Relaxed structures from a DFT study of Fe on Si's site at the 90° Shockley partial in Si (Fd-3m)

They can include metastable forms and reference structures, such as a clean host or a free molecule. Learned potentials proposed many of the starting structures, and made any amorphous part.

The defect in the dipole's cell (FeSi575, charge +1, net moment 3.1 μB), relaxed in r2SCAN:
576
Lattice="18.8602 -18.9094 0.0129 21.0645 18.9094 -0.0214 0 0 15.3992" pbc="T T T"
Si 19.644 -16.15 0.016
Si 21.833 -15.349 0.018
Si 15.074 -12.995 0.009
Si 21.738 -12.99 0.012
Si 17.295 -12.202 0.013
Si 23.924 -12.161 0.012
Si 10.558 -9.856 0.005
Si 17.261 -9.836 0.01
Si 23.898 -9.818 0.009
Si 19.486 -9.054 0.01
Si 19.516 -6.693 0.012
Si 26.127 -6.697 0.003
Si 8.261 -5.886 0.005
Si 15.071 -5.894 0.003
Si 21.742 -5.906 0.01
Si 28.339 -5.931 0.026
Si 28.384 -3.585 0.036
Si 15.167 -3.529 0.004
Si 21.843 -3.548 0.012
Si 3.682 -2.759 0.018
Si 17.44 -2.756 0.006
Si 24.075 -2.762 0.006
Si 17.735 -0.407 0.016
Si 1.084 0.396 0.028
Si 19.972 0.397 -0.001
Si 20.251 2.747 0.009
Si 26.974 2.689 0
Si 34.039 2.702 0.012
Si 7.34 2.789 0.001
Si 13.743 2.893 0.018
Fe 29.286 3.426 0.038
Si 22.498 3.543 0.011
Si 15.951 3.605 0.009
Si 36.242 3.55 0.002
Si 16.015 5.94 0.011
Si 22.614 5.902 0.005
Si 18.225 6.71 0.005
Si 24.858 6.678 0.004
Si 24.891 9.045 0
Si 11.643 9.063 -0.007
Si 18.248 9.057 0.006
Si 13.849 9.826 0.027
Si 20.456 9.848 -0.001
Si 27.126 9.827 0.007
Si 20.423 12.204 -0.004
Si 27.103 12.205 -0.003
Si 16.022 12.94 -0.009
Si 22.632 12.993 -0.006
Si 22.537 15.353 -0.008
Si 18.108 16.132 -0.01
Si 3.349 -0.399 0.079
Si 7.63 0.426 0.071
Si 13.827 12.159 0.06
Si 30.6 -2.859 0.162
Si 13.348 0.611 0.263
Si 31.146 -0.619 0.67
Si 11.134 0.615 1.255
Si 33.349 -0.608 1.666
Si 11.719 -3.427 1.804
Si 10.577 2.866 1.76
Si 16.331 -16.146 1.941
Si 18.532 -15.345 1.942
Si 18.423 -12.987 1.936
Si 25.023 -12.959 1.922
Si 13.893 -12.258 1.93
Si 20.631 -12.198 1.935
Si 13.892 -9.864 1.924
Si 20.596 -9.841 1.932
Si 27.186 -9.819 1.909
Si 16.131 -9.064 1.936
Si 29.405 -9.095 1.929
Si 9.431 -9.05 1.933
Si 22.804 -9.043 1.935
Si 29.4 -6.775 1.937
Si 16.164 -6.688 1.94
Si 22.832 -6.692 1.934
Si 9.435 -6.642 1.924
Si 18.41 -5.91 1.938
Si 25.047 -5.911 1.929
Si 11.686 -5.827 1.866
Si 25.135 -3.559 1.932
Si 4.834 -3.536 1.947
Si 18.513 -3.545 1.943
Si 33.751 -2.898 1.933
Si 20.763 -2.755 1.934
Si 14.055 -2.703 1.908
Si 21.036 -0.403 1.919
Si 27.604 -0.43 1.887
Si 23.304 0.385 1.871
Si 37.713 0.402 1.916
Si 23.587 2.737 1.935
Si 4.077 2.76 1.933
Si 16.962 2.755 1.94
Si 32.741 3.379 1.918
Si 19.187 3.545 1.938
Si 25.867 3.484 1.929
Si 6.229 3.607 1.904
Si 12.711 3.729 1.922
Si 32.717 5.795 1.905
Si 19.295 5.901 1.932
Si 25.983 5.859 1.915
Si 12.734 6.037 1.933
Si 28.254 6.599 1.925
Si 14.949 6.739 1.937
Si 21.519 6.696 1.929
Si 8.343 6.767 1.863
Si 28.269 9.013 1.921
Si 14.953 9.067 1.948
Si 21.555 9.056 1.927
Si 17.153 9.847 1.931
Si 23.78 9.844 1.924
Si 17.117 12.19 1.93
Si 23.756 12.209 1.922
Si 19.311 12.987 1.923
Si 25.98 13.005 1.923
Si 19.212 15.338 1.916
Si 21.399 16.142 1.915
Si 21.084 18.501 1.925
Si 31.594 -6.012 2.024
Si 27.351 -2.787 1.961
Si 7.059 -2.709 1.954
Si 14.527 -0.374 2.011
Si 4.48 0.412 1.999
Si 16.744 0.4 1.964
Si 30.412 2.594 1.999
Si 31.576 -3.688 2.096
Si 6.792 -0.342 2.106
Si 29.809 0.313 2.336
Si 11.232 -0.344 3.461
Si 34.256 0.336 3.681
Si 9.47 3.682 3.695
Si 26.089 -9.07 3.841
Si 12.774 -9.035 3.84
Si 12.791 -6.635 3.821
Si 10.658 -2.651 3.752
Si 24.29 -0.407 3.828
Si 36.568 -0.417 3.785
Si 1.105 0.404 3.846
Si 26.508 0.365 3.781
Si 33.993 2.702 3.823
Si 13.683 2.782 3.829
Si 36.216 3.533 3.832
Si 22.628 5.902 3.848
Si 9.449 6.007 3.766
Si 31.607 6.627 3.84
Si 24.876 6.68 3.84
Si 24.911 9.056 3.843
Si 27.152 9.848 3.844
Si 20.414 12.194 3.849
Si 27.149 12.244 3.839
Si 22.622 12.983 3.845
Si 22.519 15.341 3.84
Si 18.109 16.145 3.839
Si 19.649 -16.146 3.868
Si 21.836 -15.343 3.869
Si 15.063 -13.011 3.851
Si 21.733 -12.991 3.861
Si 17.287 -12.214 3.857
Si 23.927 -12.195 3.857
Si 10.547 -9.877 3.854
Si 23.889 -9.851 3.856
Si 17.261 -9.849 3.856
Si 19.486 -9.062 3.857
Si 19.519 -6.701 3.857
Si 26.091 -6.742 3.853
Si 28.306 -6.04 3.858
Si 15.052 -5.873 3.862
Si 21.743 -5.906 3.857
Si 8.323 -5.809 3.858
Si 28.326 -3.733 3.869
Si 21.846 -3.55 3.855
Si 34.817 -3.613 3.883
Si 15.124 -3.495 3.87
Si 8.311 -3.392 3.851
Si 3.657 -2.768 3.862
Si 24.071 -2.761 3.852
Si 17.417 -2.745 3.869
Si 3.336 -0.407 3.869
Si 17.718 -0.395 3.926
Si 13.428 0.424 3.902
Si 19.988 0.393 3.878
Si 20.259 2.746 3.864
Si 26.974 2.695 3.871
Si 7.296 2.891 3.855
Si 29.317 3.407 3.94
Si 22.504 3.538 3.859
Si 15.899 3.553 3.86
Si 29.357 5.808 3.888
Si 15.991 5.906 3.862
Si 18.207 6.687 3.855
Si 11.642 6.773 3.854
Si 18.237 9.038 3.853
Si 11.637 9.093 3.861
Si 13.856 9.817 3.881
Si 20.446 9.837 3.852
Si 13.84 12.139 3.914
Si 16.02 12.955 3.864
Si 30.463 -2.88 4.033
Si 7.703 0.601 4.121
Si 29.9 -0.635 4.547
Si 9.907 0.605 5.123
Si 27.684 -0.617 5.532
Si 10.445 2.85 5.628
Si 11.709 -3.437 5.737
Si 33.413 -0.432 5.715
Si 37.698 0.395 5.705
Si 8.357 6.748 5.715
Si 21.103 18.509 5.742
Si 16.3 -16.155 5.784
Si 18.51 -15.356 5.789
Si 18.411 -12.997 5.786
Si 25.023 -12.944 5.795
Si 13.938 -12.208 5.776
Si 20.621 -12.209 5.786
Si 20.585 -9.852 5.785
Si 13.913 -9.832 5.765
Si 27.193 -9.828 5.762
Si 9.43 -9.053 5.78
Si 22.793 -9.061 5.78
Si 29.399 -9.064 5.797
Si 16.148 -9.049 5.778
Si 9.434 -6.651 5.78
Si 16.179 -6.682 5.776
Si 22.814 -6.714 5.784
Si 29.396 -6.742 5.806
Si 31.602 -6.002 5.848
Si 18.423 -5.907 5.781
Si 25.025 -5.945 5.779
Si 11.68 -5.835 5.759
Si 4.82 -3.555 5.776
Si 25.085 -3.61 5.783
Si 18.53 -3.548 5.781
Si 27.294 -2.899 5.775
Si 20.779 -2.753 5.782
Si 33.703 -2.794 5.786
Si 7.029 -2.712 5.767
Si 14.015 -2.698 5.818
Si 21.062 -0.403 5.795
Si 4.32 0.406 5.82
Si 16.584 0.405 5.848
Si 23.301 0.4 5.777
Si 16.948 2.748 5.789
Si 4.082 2.771 5.78
Si 23.599 2.751 5.785
Si 19.181 3.538 5.784
Si 25.876 3.522 5.785
Si 32.856 3.507 5.776
Si 6.239 3.629 5.799
Si 12.657 3.584 5.755
Si 12.702 5.929 5.765
Si 19.295 5.897 5.779
Si 25.974 5.888 5.775
Si 32.781 5.88 5.764
Si 14.914 6.696 5.787
Si 21.523 6.686 5.774
Si 28.231 6.653 5.791
Si 14.935 9.036 5.803
Si 21.556 9.048 5.774
Si 28.26 9.041 5.776
Si 17.144 9.816 5.778
Si 23.782 9.831 5.77
Si 17.12 12.158 5.775
Si 23.752 12.197 5.766
Si 19.306 12.987 5.772
Si 25.975 12.988 5.764
Si 19.215 15.345 5.766
Si 21.405 16.146 5.765
Si 31.578 -3.679 5.907
Si 6.527 -0.376 5.881
Si 14.262 -0.336 5.948
Si 30.633 2.675 5.881
Si 31.228 0.369 6.178
Si 9.813 -0.375 7.308
Si 26.775 0.332 7.548
Si 10.409 -2.683 7.594
Si 24.452 -0.41 7.646
Si 34.516 0.371 7.603
Si 9.465 3.675 7.587
Si 9.441 5.998 7.642
Si 19.645 -16.15 7.713
Si 21.834 -15.348 7.715
Si 15.07 -12.995 7.708
Si 21.738 -12.99 7.711
Si 17.292 -12.202 7.712
Si 23.924 -12.161 7.711
Si 10.549 -9.866 7.709
Si 17.261 -9.836 7.709
Si 23.899 -9.818 7.708
Si 12.784 -9.054 7.692
Si 19.487 -9.052 7.71
Si 26.106 -9.037 7.687
Si 12.813 -6.668 7.671
Si 19.518 -6.691 7.711
Si 26.127 -6.697 7.704
Si 8.261 -5.886 7.704
Si 15.069 -5.897 7.703
Si 21.746 -5.902 7.709
Si 28.34 -5.929 7.727
Si 28.383 -3.583 7.737
Si 34.806 -3.632 7.687
Si 8.186 -3.513 7.695
Si 15.166 -3.531 7.704
Si 21.851 -3.542 7.712
Si 3.682 -2.759 7.715
Si 17.44 -2.757 7.706
Si 24.086 -2.753 7.705
Si 17.737 -0.408 7.715
Si 36.725 -0.41 7.662
Si 1.084 0.396 7.727
Si 19.975 0.396 7.698
Si 20.259 2.746 7.709
Si 27.024 2.693 7.677
Si 34.012 2.706 7.708
Si 7.34 2.789 7.7
Si 13.74 2.893 7.718
Si 22.511 3.54 7.71
Si 36.224 3.549 7.7
Si 15.948 3.605 7.709
Si 29.363 5.828 7.71
Si 16.014 5.94 7.711
Si 22.619 5.9 7.704
Si 31.61 6.642 7.69
Si 11.645 6.741 7.685
Si 18.225 6.71 7.704
Si 24.865 6.673 7.704
Si 24.895 9.042 7.7
Si 11.642 9.064 7.694
Si 18.248 9.057 7.706
Si 13.848 9.827 7.728
Si 20.456 9.848 7.698
Si 27.13 9.823 7.703
Si 20.423 12.205 7.696
Si 27.105 12.2 7.694
Si 16.02 12.942 7.691
Si 22.632 12.993 7.692
Si 22.537 15.353 7.69
Si 18.104 16.135 7.689
Si 3.349 -0.399 7.778
Si 7.63 0.426 7.77
Si 29.332 3.434 7.755
Si 13.825 12.16 7.763
Si 30.596 -2.848 7.865
Si 13.347 0.611 7.963
Si 31.134 -0.602 8.371
Si 11.133 0.615 8.954
Si 33.341 -0.603 9.365
Si 11.719 -3.425 9.503
Si 10.576 2.866 9.46
Si 16.334 -16.146 9.631
Si 18.534 -15.344 9.637
Si 18.425 -12.986 9.633
Si 25.024 -12.959 9.622
Si 13.898 -12.254 9.631
Si 20.632 -12.197 9.633
Si 13.893 -9.861 9.624
Si 20.598 -9.84 9.631
Si 27.187 -9.818 9.609
Si 16.133 -9.062 9.635
Si 29.405 -9.092 9.629
Si 9.432 -9.042 9.635
Si 22.806 -9.041 9.634
Si 29.4 -6.771 9.638
Si 16.166 -6.686 9.639
Si 22.834 -6.69 9.634
Si 9.436 -6.637 9.624
Si 18.412 -5.908 9.637
Si 25.05 -5.907 9.628
Si 11.687 -5.824 9.565
Si 25.14 -3.554 9.633
Si 4.834 -3.534 9.643
Si 18.517 -3.543 9.642
Si 33.747 -2.893 9.631
Si 20.767 -2.752 9.633
Si 14.056 -2.702 9.607
Si 21.045 -0.4 9.617
Si 27.61 -0.424 9.595
Si 23.316 0.389 9.569
Si 37.712 0.403 9.612
Si 23.621 2.739 9.625
Si 4.077 2.76 9.631
Si 16.963 2.754 9.637
Si 32.734 3.389 9.631
Si 19.188 3.545 9.633
Si 25.918 3.489 9.629
Si 6.229 3.607 9.603
Si 12.71 3.729 9.622
Si 32.722 5.804 9.613
Si 19.297 5.901 9.63
Si 25.989 5.866 9.622
Si 12.734 6.037 9.632
Si 28.25 6.629 9.649
Si 14.949 6.739 9.636
Si 21.521 6.695 9.627
Si 8.343 6.768 9.563
Si 28.267 9.03 9.629
Si 14.953 9.066 9.648
Si 21.556 9.056 9.625
Si 17.153 9.848 9.63
Si 23.781 9.843 9.622
Si 17.117 12.192 9.628
Si 23.756 12.21 9.62
Si 19.311 12.988 9.622
Si 25.979 13.009 9.617
Si 19.211 15.34 9.613
Si 21.398 16.142 9.614
Si 21.083 18.502 9.623
Si 31.592 -6.004 9.725
Si 27.356 -2.782 9.663
Si 7.059 -2.708 9.652
Si 14.527 -0.374 9.71
Si 4.481 0.412 9.697
Si 16.745 0.4 9.662
Si 31.571 -3.678 9.799
Si 6.792 -0.341 9.804
Si 30.383 2.654 9.763
Si 29.807 0.345 10.039
Si 11.233 -0.342 11.161
Si 34.257 0.335 11.38
Si 9.469 3.682 11.395
Si 15.071 -13.007 11.549
Si 26.091 -9.066 11.54
Si 12.778 -9.03 11.541
Si 12.793 -6.631 11.52
Si 10.659 -2.649 11.451
Si 24.293 -0.402 11.531
Si 36.569 -0.418 11.485
Si 1.105 0.404 11.544
Si 26.511 0.372 11.487
Si 34.018 2.703 11.506
Si 13.683 2.782 11.528
Si 22.512 3.539 11.543
Si 36.233 3.537 11.525
Si 22.627 5.904 11.547
Si 9.449 6.007 11.465
Si 31.611 6.638 11.547
Si 24.873 6.682 11.543
Si 24.909 9.06 11.542
Si 27.145 9.87 11.539
Si 20.414 12.194 11.547
Si 27.145 12.259 11.537
Si 22.622 12.984 11.543
Si 22.519 15.341 11.538
Si 18.11 16.145 11.538
Si 19.65 -16.146 11.564
Si 21.837 -15.342 11.567
Si 21.735 -12.99 11.56
Si 17.293 -12.211 11.556
Si 23.928 -12.193 11.556
Si 10.549 -9.868 11.555
Si 17.264 -9.846 11.555
Si 23.891 -9.848 11.555
Si 19.489 -9.059 11.556
Si 19.521 -6.698 11.556
Si 26.095 -6.737 11.553
Si 28.31 -6.031 11.559
Si 15.054 -5.87 11.561
Si 21.745 -5.904 11.557
Si 8.323 -5.804 11.557
Si 28.332 -3.72 11.572
Si 34.817 -3.61 11.58
Si 15.126 -3.493 11.569
Si 21.848 -3.548 11.555
Si 8.311 -3.389 11.55
Si 3.657 -2.768 11.56
Si 24.074 -2.757 11.553
Si 17.418 -2.744 11.567
Si 3.336 -0.407 11.567
Si 17.72 -0.394 11.623
Si 13.429 0.425 11.601
Si 19.991 0.395 11.574
Si 20.264 2.747 11.555
Si 26.98 2.702 11.604
Si 7.295 2.892 11.555
Si 15.899 3.553 11.558
Si 29.355 5.835 11.611
Si 15.992 5.905 11.56
Si 18.207 6.687 11.553
Si 11.642 6.773 11.553
Si 18.237 9.039 11.551
Si 11.637 9.093 11.561
Si 13.856 9.817 11.579
Si 20.446 9.837 11.55
Si 13.841 12.14 11.612
Si 16.02 12.957 11.563
Si 30.467 -2.853 11.737
Si 29.315 3.442 11.735
Si 7.703 0.601 11.821
Si 29.904 -0.596 12.255
Si 9.906 0.605 12.823
Si 27.683 -0.605 13.244
Si 10.445 2.85 13.328
Si 11.71 -3.434 13.436
Si 33.421 -0.433 13.418
Si 37.702 0.394 13.403
Si 8.357 6.748 13.415
Si 21.105 18.509 13.441
Si 16.309 -16.155 13.481
Si 18.515 -15.356 13.488
Si 18.414 -12.997 13.486
Si 25.022 -12.944 13.495
Si 13.952 -12.2 13.474
Si 20.623 -12.208 13.486
Si 20.587 -9.851 13.484
Si 13.919 -9.825 13.464
Si 27.193 -9.827 13.461
Si 22.795 -9.06 13.479
Si 29.4 -9.064 13.496
Si 9.43 -9.045 13.481
Si 16.153 -9.046 13.477
Si 16.181 -6.679 13.476
Si 22.815 -6.713 13.483
Si 29.397 -6.741 13.505
Si 9.435 -6.644 13.479
Si 31.602 -6.001 13.545
Si 18.424 -5.906 13.48
Si 25.026 -5.943 13.478
Si 11.682 -5.831 13.459
Si 4.819 -3.552 13.477
Si 25.086 -3.607 13.484
Si 18.529 -3.547 13.48
Si 27.295 -2.891 13.477
Si 20.778 -2.753 13.481
Si 33.707 -2.796 13.487
Si 7.029 -2.71 13.467
Si 14.017 -2.696 13.517
Si 21.059 -0.402 13.494
Si 4.319 0.406 13.52
Si 16.586 0.406 13.547
Si 23.296 0.403 13.478
Si 16.95 2.749 13.486
Si 4.08 2.772 13.48
Si 23.581 2.754 13.481
Si 19.184 3.538 13.477
Si 25.85 3.524 13.499
Si 32.92 3.518 13.466
Si 6.238 3.629 13.499
Si 12.658 3.583 13.455
Si 12.702 5.929 13.464
Si 19.294 5.898 13.478
Si 25.969 5.892 13.479
Si 32.798 5.891 13.463
Si 14.915 6.695 13.485
Si 21.521 6.687 13.473
Si 28.216 6.695 13.489
Si 14.936 9.035 13.501
Si 21.555 9.049 13.473
Si 28.251 9.073 13.469
Si 17.145 9.816 13.477
Si 23.78 9.833 13.469
Si 17.121 12.158 13.473
Si 23.751 12.199 13.465
Si 19.308 12.986 13.47
Si 25.973 12.992 13.465
Si 19.216 15.344 13.465
Si 21.406 16.145 13.465
Si 31.58 -3.678 13.601
Si 6.527 -0.375 13.581
Si 14.264 -0.335 13.647
Si 30.72 2.716 13.632
Si 31.244 0.381 13.901
Si 9.813 -0.375 15.008
Si 10.409 -2.683 15.294
Si 24.435 -0.423 15.349
Si 26.744 0.337 15.253
Si 34.528 0.366 15.304
Si 9.465 3.675 15.287
Si 9.441 5.998 15.342
Si 12.791 -9.046 15.39
Si 26.106 -9.038 15.386
Si 12.817 -6.663 15.37
Si 34.81 -3.634 15.387
Si 8.186 -3.511 15.395
Si 36.734 -0.414 15.362
Si 29.378 5.842 15.355
Si 11.646 6.74 15.384
Si 31.616 6.652 15.38
